Relaxed structures from a DFT study of the asymmetric 27.8° grain boundary (2 -8 7)/(-10 4 1) (Σ13) in fcc Cu

They can include metastable forms and reference structures, such as a clean host or a free molecule. Learned potentials proposed many of the starting structures, and made any amorphous part.

A form of the boundary (Cu187), relaxed in r2SCAN:
187
Lattice="6.6894 0 0.0078 -2.8669 10.3368 -0.0025 -2.451 -3.8382 31.2288" pbc="T T T"
Cu 1.911 5.168 0
Cu 3.349 3.097 0.187
Cu 4.786 1.014 0.365
Cu 3.338 9.278 0.456
Cu -1.916 7.197 0.651
Cu -0.471 5.123 0.817
Cu 0.961 3.053 1.015
Cu 2.397 0.978 1.186
Cu 0.944 9.235 1.271
Cu 2.393 7.154 1.471
Cu 3.824 5.088 1.665
Cu 5.265 2.996 1.821
Cu 0.004 0.936 2.029
Cu -1.452 9.19 2.092
Cu 0.01 7.11 2.273
Cu 1.444 5.042 2.515
Cu 2.877 2.981 2.648
Cu 4.306 0.88 2.858
Cu 2.837 9.153 2.902
Cu 4.315 7.068 3.154
Cu -0.939 4.976 3.264
Cu 0.487 2.936 3.5
Cu 1.934 0.858 3.645
Cu 0.434 9.11 3.702
Cu 1.954 7.013 3.96
Cu 3.339 4.995 4.18
Cu 4.766 2.842 4.283
Cu -2.005 9.104 4.519
Cu -0.495 0.822 4.561
Cu -0.41 6.923 4.715
Cu 2.411 2.865 5.088
Cu 1.025 4.955 5.105
Cu 2.278 8.991 5.298
Cu 3.877 0.761 5.507
Cu -1.46 4.817 5.633
Cu 4.049 7.112 5.81
Cu 0.006 2.917 5.936
Cu -0.189 8.902 6.033
Cu 1.477 0.73 6.053
Cu 1.716 6.874 6.511
Cu 4.257 2.899 6.75
Cu -2.806 9.456 6.979
Cu -0.562 6.293 7.154
Cu 1.894 2.538 7.435
Cu 3.696 5.303 7.491
Cu 1.508 9.096 7.621
Cu -0.548 1.473 7.71
Cu 1.327 4.815 7.94
Cu 3.741 1.011 8.214
Cu -0.973 8.405 8.178
Cu -0.96 4.004 8.387
Cu 3.343 7.586 8.407
Cu 1.412 0.393 8.743
Cu 0.948 7.055 8.961
Cu 3.355 3.403 9.094
Cu -0.922 -0.332 9.327
Cu -1.481 6.302 9.429
Cu 0.892 2.737 9.585
Cu 3.345 -0.912 9.84
Cu 2.821 5.671 9.89
Cu -1.451 2.027 10.025
Cu -1.941 8.702 10.333
Cu 0.444 5.029 10.362
Cu 2.848 1.405 10.569
Cu 2.378 8.026 10.76
Cu -1.914 4.348 10.882
Cu 0.481 0.729 11.091
Cu -0.029 7.372 11.24
Cu 2.366 3.715 11.398
Cu 4.782 0.065 11.596
Cu -2.421 6.687 11.732
Cu -0.019 3.048 11.893
Cu 2.38 -0.598 12.1
Cu 1.879 6.042 12.215
Cu 4.292 2.388 12.383
Cu -0.018 -1.275 12.588
Cu -0.497 5.382 12.708
Cu 1.907 1.736 12.899
Cu 1.414 8.395 13.056
Cu 3.803 4.718 13.209
Cu -0.48 1.071 13.4
Cu -0.979 7.728 13.547
Cu 1.413 4.065 13.713
Cu 3.818 0.41 13.898
Cu -3.368 7.065 14.041
Cu -0.971 3.404 14.21
Cu 1.426 -0.255 14.395
Cu 0.935 6.407 14.531
Cu 3.336 2.743 14.709
Cu -0.968 -0.923 14.881
Cu -1.454 5.741 15.023
Cu 0.949 2.082 15.209
Cu 3.333 -1.587 15.369
Cu 2.847 5.079 15.522
Cu -1.439 1.422 15.71
Cu -1.925 8.088 15.863
Cu 0.459 4.419 16.023
Cu 2.862 0.76 16.209
Cu 2.376 7.424 16.351
Cu -1.928 3.758 16.523
Cu 0.473 0.095 16.701
Cu -0.018 6.757 16.837
Cu 2.379 3.097 17.022
Cu 4.776 -0.563 17.191
Cu -2.41 6.091 17.334
Cu -0.005 2.436 17.519
Cu 2.387 -1.227 17.685
Cu 1.888 5.43 17.832
Cu -2.395 1.783 18.023
Cu -0.006 -1.894 18.176
Cu -0.5 4.765 18.333
Cu 1.905 1.119 18.524
Cu 1.425 7.776 18.644
Cu -2.885 4.113 18.848
Cu -0.472 0.459 19.017
Cu -0.972 7.099 19.132
Cu 1.427 3.453 19.339
Cu 3.829 -0.186 19.5
Cu -3.374 6.436 19.636
Cu -0.958 2.786 19.834
Cu 1.437 -0.871 19.992
Cu 0.927 5.772 20.141
Cu 3.322 2.153 20.35
Cu -0.97 -1.525 20.472
Cu -1.44 5.096 20.663
Cu 3.349 -2.201 20.899
Cu 0.964 1.472 20.87
Cu 2.859 4.474 21.207
Cu -1.413 0.83 21.342
Cu -1.937 7.413 21.392
Cu 0.516 3.764 21.647
Cu 2.889 0.199 21.803
Cu -4.36 6.833 21.898
Cu -1.947 3.098 22.138
Cu 0.46 -0.554 22.271
Cu -0.004 6.108 22.489
Cu -1.935 -1.085 22.825
Cu 2.368 2.497 22.845
Cu -2.333 5.49 23.018
Cu 2.381 -1.904 23.054
Cu 0.081 1.686 23.292
Cu 1.956 5.029 23.522
Cu -0.1 -2.595 23.611
Cu -2.288 1.198 23.741
Cu -0.486 3.963 23.797
Cu 1.97 0.208 24.078
Cu 4.214 -2.955 24.253
Cu -2.849 3.602 24.482
Cu -0.308 -0.373 24.721
Cu 1.597 -2.401 25.199
Cu -0.069 5.771 25.179
Cu 1.402 3.584 25.296
Cu -2.641 -0.611 25.422
Cu 2.868 1.684 25.599
Cu -2.469 5.741 25.725
Cu -0.87 -2.49 25.934
Cu 0.383 1.546 26.127
Cu -1.003 3.636 26.144
Cu 1.818 -0.422 26.517
Cu 3.413 -2.603 26.713
Cu 1.903 5.679 26.671
Cu -3.358 3.659 26.949
Cu -1.931 1.506 27.052
Cu -0.546 -0.512 27.272
Cu 0.974 -2.609 27.53
Cu -0.526 5.643 27.587
Cu 0.921 3.565 27.732
Cu 2.347 1.526 27.968
Cu -2.907 -0.567 28.078
Cu -1.429 -2.652 28.33
Cu -2.898 5.621 28.374
Cu -1.469 3.52 28.584
Cu -0.036 1.46 28.717
Cu 1.398 -0.609 28.959
Cu 2.86 -2.689 29.14
Cu 1.404 5.565 29.203
Cu -3.857 3.505 29.411
Cu -2.416 1.414 29.567
Cu -0.985 -0.653 29.761
Cu 0.464 -2.734 29.961
Cu -0.989 5.524 30.046
Cu 0.447 3.448 30.217
Cu 1.879 1.378 30.415
Cu 3.324 -0.696 30.581
Cu -1.93 -2.777 30.776
Cu -3.378 5.487 30.867
Cu -1.941 3.404 31.045
